Relaxed structures from a DFT study of amorphous TiSi2; melt-quenched

They can include metastable forms, forms that only their symmetry keeps from distorting, and reference structures, such as a clean host or a free molecule. Many lattices were held, and may come from another functional. Learned potentials proposed many of the starting structures, and made any amorphous part.

A cell of the glass (94 Si and 47 Ti atoms), relaxed in PBEsol with its volume free:
141
Lattice="12.709 0 0 0 12.709 0 0 0 12.709" pbc="T T T"
Si 7.477 2.503 0.137
Si 6.184 7.276 0.145
Si 3.519 7.415 0.162
Si 11.794 6.651 0.272
Si 6.588 11.668 0.393
Si 10.744 0.306 0.545
Ti 7.618 5.081 0.491
Ti 9.389 7.716 0.459
Ti 10.104 2.9 0.593
Si 0.857 9.433 0.684
Ti 9.17 10.949 0.688
Si 12.651 1.975 1.019
Ti 2.129 3.378 1.057
Si 8.631 0.841 1.429
Si 11.07 9.311 1.442
Si 10.022 5.325 1.466
Si 0.989 7.187 1.528
Ti 5.422 3.573 1.713
Si 2.186 11.028 1.839
Si 6.21 1.19 1.921
Si 3.702 1.549 1.892
Ti 12.425 4.636 1.899
Si 5.624 9.522 1.857
Ti 12.244 11.422 1.92
Ti 2.913 5.73 2.126
Ti 4.548 11.916 2.08
Si 5.582 6.146 2.208
Si 8.077 9.273 2.241
Si 8.31 3.416 2.472
Si 8.291 6.825 2.52
Si 4.016 7.948 2.763
Ti 11.131 7.15 2.913
Ti 7.515 11.86 2.909
Ti 1.506 0.58 2.97
Si 11.653 0.908 3.107
Si 10.027 11.691 3.075
Si 10.692 3.011 3.166
Si 1.133 3.242 3.462
Si 3.549 3.55 3.457
Ti 1.737 8.499 3.66
Si 0.72 6.1 3.774
Si 11.927 9.52 3.756
Ti 6.419 8.102 3.947
Ti 7.09 5.149 3.952
Si 9.678 5.382 4.089
Si 5.671 10.638 4.076
Si 0.999 10.989 4.091
Si 3.273 10.536 4.224
Si 5.831 0.543 4.329
Si 6.56 2.772 4.25
Si 3.519 1.025 4.425
Si 9.022 8.308 4.398
Si 8.622 0.813 4.503
Si 2.964 5.61 4.688
Ti 11.963 4.274 5.017
Si 0.498 1.521 5.175
Ti 8.968 3.248 5.226
Si 3.876 7.782 5.164
Ti 11.642 11.989 5.151
Si 11.466 6.74 5.275
Si 9.232 11.106 5.271
Si 4.955 4.088 5.593
Ti 2.509 3.142 5.757
Si 5.912 6.405 5.873
Si 11.095 1.994 5.957
Si 0.775 8.122 6.04
Ti 10.851 9.044 6.004
Si 5.574 9.214 6.019
Ti 2.042 12.401 6.048
Ti 6.972 11.881 6.076
Si 4.493 11.445 6.334
Si 1.245 5.439 6.434
Si 7.992 9.287 6.439
Si 7.914 5.267 6.458
Ti 4.679 1.224 6.717
Si 7.25 1.857 6.7
Si 0.344 10.513 6.696
Si 9.398 7.099 6.787
Ti 2.998 9.461 6.842
Ti 9.408 0.561 6.926
Si 10.344 4.532 7.168
Ti 3.747 5.892 7.166
Si 12.591 3.664 7.339
Si 10.687 11.099 7.582
Ti 11.925 6.555 7.66
Ti 12.478 0.305 7.878
Si 2.165 1.601 7.876
Si 3.933 3.375 7.859
Si 4.787 7.941 8.222
Ti 6.147 10.112 8.173
Si 8.416 11.404 8.325
Ti 7.173 6.881 8.403
Si 1.46 8.055 8.391
Si 3.26 12.033 8.421
Ti 8.287 3.709 8.526
Si 6.242 12.632 8.478
Si 11.916 9.007 8.557
Si 10.538 2.092 8.692
Si 6.047 2.327 8.743
Si 5.83 4.794 8.731
Ti 9.309 8.881 8.65
Ti 1.757 4.237 8.833
Si 9.615 6.137 9.009
Ti 1.29 10.524 9.04
Si 0.23 2.348 9.259
Ti 8.271 1.031 9.531
Si 2.797 6.458 9.58
Si 3.631 9.543 9.577
Ti 11.305 4.395 9.804
Si 0.422 6.275 9.863
Si 11.645 11.722 9.861
Si 1.443 0.184 10.034
Ti 3.973 1.321 10.043
Si 6.45 8.676 10.156
Si 4.977 11.469 10.188
Si 3.746 4.23 10.336
Si 7.482 5.296 10.541
Ti 5.031 6.519 10.692
Ti 11.081 7.502 10.696
Ti 7.47 11.117 10.702
Si 9.365 2.909 10.794
Si 8.52 7.571 10.755
Si 12.424 9.764 10.99
Ti 11.603 1.365 11.073
Ti 5.986 3.334 11.071
Si 9.9 9.796 11.138
Si 1.686 2.946 11.166
Ti 1.898 8.428 11.169
Si 9.657 12.316 11.19
Si 6.364 0.746 11.292
Si 2.177 10.939 11.538
Si 9.735 5.385 11.676
Ti 1.577 5.577 12.014
Ti 4.89 9.598 12.07
Si 12.289 3.939 12.191
Si 12.661 11.996 12.181
Si 4.016 2.426 12.346
Si 4.122 12.245 12.258
Si 7.481 9.272 12.434
Ti 1.984 0.746 12.551
Si 4.199 4.968 12.691

A cell of the glass (94 Si and 47 Ti atoms), relaxed in PBEsol with its volume free:
141
Lattice="12.7356 0 0 0 12.7356 0 0 0 12.7356" pbc="T T T"
Ti 5.34 4.282 0.021
Si 0.152 10.64 0.045
Si 4.781 8.472 0.303
Si 10.718 9.456 0.28
Si 2.553 11.659 0.257
Ti 2.196 9.039 0.353
Si 11.658 1.017 0.517
Si 11.72 5.815 0.498
Si 7.317 6.188 0.641
Ti 1.623 1.428 0.76
Ti 7.556 12.68 0.831
Si 4.984 12.358 0.944
Si 3 3.975 1.038
Si 9.085 7.735 1.038
Si 6.343 10.358 1.209
Si 12.148 3.199 1.443
Si 12.712 8.659 1.482
Ti 9.484 2.409 1.664
Si 7.239 3.861 1.764
Ti 4.565 2.023 1.9
Ti 8.844 10.175 1.891
Si 5.245 5.764 2.008
Ti 1.29 6.527 1.974
Si 9.891 12.676 1.964
Si 9.981 4.796 2.21
Si 3.647 7.519 2.17
Ti 3.975 10.181 2.196
Si 11.349 10.859 2.265
Ti 1.062 11.259 2.387
Ti 6.355 8.094 2.498
Si 3.093 12.612 2.495
Ti 10.978 7.195 2.594
Si 0.224 1.187 2.806
Si 7.37 1.459 2.847
Ti 1.483 3.476 3.013
Si 1.859 8.927 3.097
Si 12.376 5.144 3.221
Si 3.937 4.138 3.342
Si 7.321 5.911 3.5
Si 8.743 8.046 3.616
Si 7.761 11.797 3.608
Ti 5.277 0.109 3.716
Ti 11.401 2.977 3.948
Si 5.943 10.262 3.896
Si 5.922 2.947 4.011
Si 3.155 1.8 4.071
Ti 8.398 3.616 4.147
Si 9.547 1.298 4.198
Si 10.205 9.918 4.158
Si 2.028 5.672 4.271
Ti 11.587 12.483 4.347
Si 0.142 7.336 4.434
Si 4.341 8.528 4.351
Si 10.302 5.446 4.5
Ti 4.801 6.133 4.601
Si 1.42 12.516 4.57
Si 0.484 10.238 4.724
Ti 3.233 10.746 4.835
Si 0.936 2.267 5.257
Ti 7.317 0.891 5.477
Ti 7.012 8.234 5.52
Ti 10.412 7.718 5.726
Si 9.144 11.895 5.73
Ti 0.074 4.643 5.813
Si 7.04 5.219 5.809
Si 4.944 1.977 5.872
Ti 3.009 3.776 5.857
Si 5.2 12.097 6.098
Si 2.232 8.805 6.192
Ti 2.875 0.707 6.339
Ti 11.271 10.736 6.306
Si 11.439 2.304 6.398
Si 2.958 6.353 6.42
Si 5.12 9.721 6.437
Si 8.746 2.643 6.632
Si 0.199 0.01 6.732
Si 12.628 8.736 6.778
Si 8.917 9.658 6.842
Ti 9.999 4.779 6.864
Si 5.2 7.119 6.904
Si 5.09 4.554 7.219
Si 8.344 6.684 7.191
Si 2.484 11.055 7.267
Si 12.084 6.496 7.574
Si 6.471 2.17 7.697
Si 8.479 0.514 7.786
Ti 6.938 11.037 7.758
Ti 0.904 2.397 7.877
Si 1.779 4.842 7.869
Si 6.938 8.333 8.143
Si 4.71 0.416 8.245
Si 3.742 8.724 8.21
Si 3.387 2.687 8.263
Si 11.941 4.233 8.28
Ti 1.573 7.463 8.334
Ti 7.532 4.322 8.357
Si 10.784 9.645 8.518
Si 10.597 12.108 8.476
Ti 0.326 10.713 8.646
Si 2.031 0.128 8.697
Ti 10.393 2.144 8.732
Si 10.199 7.389 8.721
Si 4.565 10.81 9.073
Ti 4.426 6.531 9.285
Si 12.525 0.563 9.365
Ti 8.592 9.544 9.691
Si 9.697 4.414 9.803
Si 7.934 2.228 9.868
Ti 8.044 6.59 9.867
Si 12.524 8.568 9.994
Ti 5.267 2.271 10.064
Si 12.681 3.351 10.246
Si 5.96 4.751 10.185
Si 1.851 5.748 10.247
Si 5.626 8.581 10.199
Ti 8.627 12.563 10.226
Ti 11.882 6.131 10.344
Si 6.686 10.825 10.427
Ti 2.082 1.991 10.486
Si 3.735 0.025 10.563
Si 2.979 8.11 10.77
Si 1.703 10.247 10.793
Ti 11.238 10.982 10.8
Si 3.537 4.164 10.868
Si 10.783 0.905 11.019
Si 9.92 8.095 11.233
Si 6.151 0.16 11.291
Si 0.574 0.061 11.602
Si 5.75 6.629 11.636
Ti 4.513 10.644 11.737
Ti 7.84 4.075 11.816
Si 9.65 5.772 11.863
Ti 10.805 3.462 11.985
Si 8.89 10.813 12.046
Si 8.758 1.685 12.08
Si 0.851 7.046 12.174
Ti 7.236 8.728 12.191
Si 3.818 2.039 12.282
Ti 0.944 4.387 12.354
Ti 3.337 6.228 12.54
Si 6.405 2.074 12.73

A cell of the glass (94 Si and 47 Ti atoms), relaxed in PBEsol with its volume free:
141
Lattice="12.7422 0 0 0 12.7422 0 0 0 12.7422" pbc="T T T"
Ti 5.324 4.295 0.012
Si 0.185 10.635 0.044
Si 4.827 8.499 0.29
Ti 2.243 9.055 0.322
Si 10.766 9.431 0.262
Si 2.597 11.671 0.258
Si 11.663 1.032 0.515
Si 11.754 5.818 0.496
Si 7.3 6.175 0.661
Ti 7.553 12.636 0.722
Ti 1.644 1.444 0.81
Si 4.987 12.431 0.989
Si 2.999 4.045 1.089
Si 9.093 7.709 1.068
Si 6.37 10.375 1.272
Si 12.167 3.211 1.445
Si 0.03 8.664 1.493
Ti 9.469 2.409 1.646
Si 7.193 3.825 1.774
Ti 4.537 2.059 1.907
Ti 8.886 10.165 1.904
Si 9.877 12.674 1.942
Si 5.234 5.739 2.029
Ti 1.343 6.525 2.004
Si 9.988 4.802 2.162
Si 3.693 7.547 2.152
Ti 3.994 10.204 2.195
Si 11.364 10.861 2.256
Ti 1.067 11.267 2.375
Ti 6.4 8.077 2.492
Si 3.094 12.622 2.518
Ti 11.017 7.21 2.593
Si 0.188 1.19 2.802
Si 7.383 1.39 2.809
Ti 1.48 3.471 3.035
Si 1.902 8.929 3.1
Si 12.384 5.147 3.221
Si 3.943 4.111 3.409
Si 7.308 5.89 3.514
Si 8.778 8.025 3.631
Si 7.818 11.783 3.625
Ti 5.273 0.093 3.719
Ti 11.388 2.98 3.941
Si 5.976 10.277 3.881
Si 5.942 2.869 3.994
Si 3.14 1.788 4.09
Ti 8.388 3.598 4.127
Si 9.529 1.287 4.171
Si 10.222 9.911 4.177
Si 2.002 5.662 4.337
Si 4.393 8.552 4.318
Ti 11.553 12.497 4.341
Si 10.269 5.45 4.461
Si 0.15 7.316 4.471
Ti 4.771 6.161 4.586
Si 0.406 10.241 4.636
Si 1.363 12.515 4.585
Ti 3.203 10.729 4.773
Si 0.911 2.269 5.268
Ti 7.306 0.853 5.471
Ti 7.037 8.241 5.5
Ti 10.429 7.687 5.741
Ti 0.008 4.642 5.819
Si 6.987 5.22 5.81
Si 9.125 11.843 5.807
Si 4.919 1.981 5.88
Ti 2.979 3.782 5.876
Si 2.28 8.664 6.107
Si 5.158 12.103 6.115
Ti 11.327 10.735 6.325
Ti 2.84 0.7 6.353
Si 11.398 2.362 6.395
Si 5.121 9.75 6.407
Si 3.035 6.29 6.531
Si 8.686 2.638 6.623
Si 0.033 0.138 6.769
Ti 10.019 4.725 6.825
Si 12.66 8.699 6.775
Si 1.87 11.089 6.816
Si 5.193 7.214 6.874
Si 8.964 9.622 6.889
Si 8.367 6.641 7.169
Si 5.051 4.56 7.258
Si 12.078 6.498 7.617
Si 6.435 2.145 7.703
Si 8.46 0.513 7.804
Ti 6.966 11.027 7.771
Ti 0.872 2.372 7.89
Si 1.677 4.833 7.871
Si 6.963 8.3 8.1
Si 3.678 8.898 8.197
Si 4.671 0.369 8.278
Si 3.358 2.717 8.258
Si 11.927 4.237 8.339
Ti 7.514 4.316 8.348
Ti 1.598 7.459 8.338
Si 10.654 12.145 8.453
Si 10.808 9.697 8.582
Ti 10.361 2.165 8.724
Ti 0.353 10.664 8.709
Si 2.127 12.684 8.698
Si 10.192 7.421 8.754
Ti 4.486 6.657 9.248
Si 4.642 10.828 9.213
Si 12.622 0.513 9.41
Ti 8.608 9.489 9.703
Si 9.675 4.438 9.813
Si 7.866 2.199 9.873
Ti 8.011 6.596 9.87
Si 12.538 8.531 10.008
Ti 5.21 2.314 10.054
Si 5.923 4.78 10.168
Si 1.86 5.775 10.245
Si 5.809 8.622 10.177
Ti 8.732 12.573 10.227
Si 12.652 3.247 10.284
Ti 2.094 1.96 10.448
Ti 11.884 6.115 10.378
Si 6.803 10.873 10.491
Si 3.78 0.04 10.634
Si 2.981 8.091 10.759
Si 1.717 10.227 10.815
Ti 11.332 11.117 10.819
Si 3.511 4.181 10.871
Si 10.827 0.992 11.011
Si 6.254 0.269 11.164
Si 9.932 8.057 11.26
Si 5.765 6.657 11.633
Si 0.62 0.096 11.674
Ti 7.811 4.083 11.806
Si 9.62 5.782 11.894
Ti 4.683 10.742 11.851
Ti 10.793 3.494 12.014
Si 8.986 10.823 12.041
Si 8.764 1.695 12.062
Si 0.877 7.046 12.198
Ti 7.289 8.771 12.229
Si 3.773 2.097 12.293
Ti 0.961 4.376 12.34
Ti 3.367 6.258 12.543
Si 6.377 2.072 12.721

A cell of the glass (94 Si and 47 Ti atoms), relaxed in PBEsol with its volume free:
141
Lattice="12.7598 0 0 0 12.7598 0 0 0 12.7598" pbc="T T T"
Ti 5.87 3.974 0.118
Si 2.98 3.721 0.222
Ti 9.721 6.988 0.238
Ti 1.389 5.707 0.316
Si 3.962 6.116 0.274
Si 7.027 11.1 0.371
Si 11.722 9.442 0.513
Si 3.952 10.262 0.839
Ti 7.408 8.554 0.855
Si 8.156 2.835 1.017
Si 7.557 5.793 0.981
Si 1.29 10.416 1.009
Ti 8.812 0.211 1.063
Si 11.649 5.556 1.117
Ti 1.805 0.563 1.287
Ti 5.139 12.435 1.6
Si 11.703 0.564 1.666
Ti 0.182 3.415 1.732
Si 4.128 2.025 1.79
Si 1.813 7.932 1.768
Ti 4.576 8.074 1.976
Si 10.836 11.046 2.131
Si 11.431 7.69 2.174
Si 8.649 10.373 2.324
Si 4.764 5.341 2.363
Si 6.01 10.164 2.391
Si 10.574 2.511 2.545
Si 2.341 4.838 2.583
Si 9.271 5.357 2.571
Si 9.127 7.882 2.577
Si 6.7 6.9 2.791
Ti 6.953 4.204 2.918
Si 2.137 2.476 2.984
Si 3.667 10.801 3.094
Si 7.419 12.337 3.111
Si 8.081 1.941 3.244
Ti 0.07 9.477 3.165
Si 1.368 11.616 3.205
Ti 0.527 6.444 3.349
Si 5.737 1.459 3.382
Si 11.421 4.604 3.441
Ti 0.218 1.199 3.792
Ti 9.955 0.358 3.889
Si 2.91 7.965 3.907
Ti 3.234 0.414 4.001
Ti 7.409 8.905 4.125
Ti 4.11 3.556 4.243
Si 11.991 11.77 4.232
Ti 10.287 6.805 4.524
Ti 0.866 3.98 4.626
Ti 10.186 10.022 4.639
Ti 9.233 3.679 4.704
Ti 5.244 6.563 4.731
Si 4.884 9.185 4.669
Ti 5.483 11.727 4.684
Si 2.665 5.767 5.009
Si 7.799 6.164 5.092
Si 0.903 8.25 5.222
Si 6.385 4.07 5.341
Si 7.978 11.364 5.276
Si 11.411 2.191 5.448
Ti 2.581 10.314 5.385
Si 5.12 1.544 5.633
Si 2.27 2.147 5.67
Si 1.144 12.602 5.839
Si 11.327 4.616 5.898
Si 12.6 10.319 6.009
Si 8.753 1.271 6.131
Si 8.89 8.487 6.242
Si 10.273 12.089 6.294
Si 11.346 8.024 6.388
Ti 0.442 6.186 6.528
Si 6.342 8.326 6.548
Si 3.604 12.442 6.588
Si 4.232 4.415 6.655
Si 3.918 6.921 6.86
Si 4.951 10.426 6.93
Si 8.031 3.962 7.029
Ti 6.593 0.027 7.091
Si 0.55 3.335 7.067
Ti 9.527 5.972 7.1
Ti 6.312 5.837 7.36
Si 2.156 8.445 7.362
Si 12.03 0.869 7.525
Ti 10.311 2.937 7.686
Ti 10.65 10.026 7.808
Si 4.577 1.589 8.019
Ti 1.89 1.113 8.11
Si 7.827 10.829 8.073
Si 7.901 2.004 8.334
Si 2.868 3.336 8.34
Si 12.636 7.741 8.533
Si 0.366 10.063 8.537
Ti 7.951 8.364 8.591
Ti 9.558 0.117 8.67
Si 5.912 3.669 8.698
Si 1.287 5.379 8.735
Ti 2.902 10.628 8.726
Ti 3.918 5.539 9.012
Si 10.23 7.4 9.148
Si 5.558 11.474 9.056
Si 7.935 5.889 9.181
Si 12.362 3.667 9.257
Si 10.199 4.851 9.305
Si 5.648 7.534 9.373
Si 3.228 8.069 9.59
Si 3.725 0.175 9.839
Si 11.462 11.517 9.774
Si 1.119 12.109 9.793
Si 9.219 10.38 9.951
Ti 6.179 1.339 10.055
Ti 12.103 1.266 10.132
Si 9.868 2.455 10.137
Ti 12.169 6.057 10.45
Si 4.475 3.558 10.609
Ti 1.802 3.624 10.66
Ti 11.399 9.061 10.653
Si 2.185 6.29 10.793
Si 4.298 9.907 10.772
Ti 6.809 9.929 10.771
Si 1.076 9.784 10.945
Si 7.968 12.348 11.008
Si 5.364 5.839 11.136
Si 8.657 8.215 11.129
Si 1.808 1.089 11.237
Si 7.914 3.031 11.363
Si 10.183 0.122 11.526
Si 7.795 5.468 11.451
Si 10.184 4.792 11.762
Si 5.211 11.962 11.783
Ti 2.651 11.51 11.875
Si 12.398 3.994 12.007
Ti 4.118 1.542 12.099
Si 0.277 7.75 12.058
Ti 12.501 11.863 12.136
Si 5.368 8.221 12.18
Ti 2.792 8.423 12.32
Ti 9.417 10.455 12.536
Si 0.045 1.714 12.6
Si 6.589 1.269 12.718
Ti 10.402 2.397 12.659
